Relaxed crystal structures

MnAl (P4/mmm), no spin, relaxed in r2SCAN:
{"group": "P4/mmm", "cell": {"a": 3.027, "c": 2.644}, "sites": [["Mn", "1a", 0, 0, 0], ["Al", "1d", 0.5, 0.5, 0.5]]}

TiMn (Pm-3m), relaxed in PBE:
{"group": "Pm-3m", "cell": {"a": 2.992}, "sites": [["Mn", "1a", 0, 0, 0], ["Ti", "1b", 0.5, 0.5, 0.5]]}
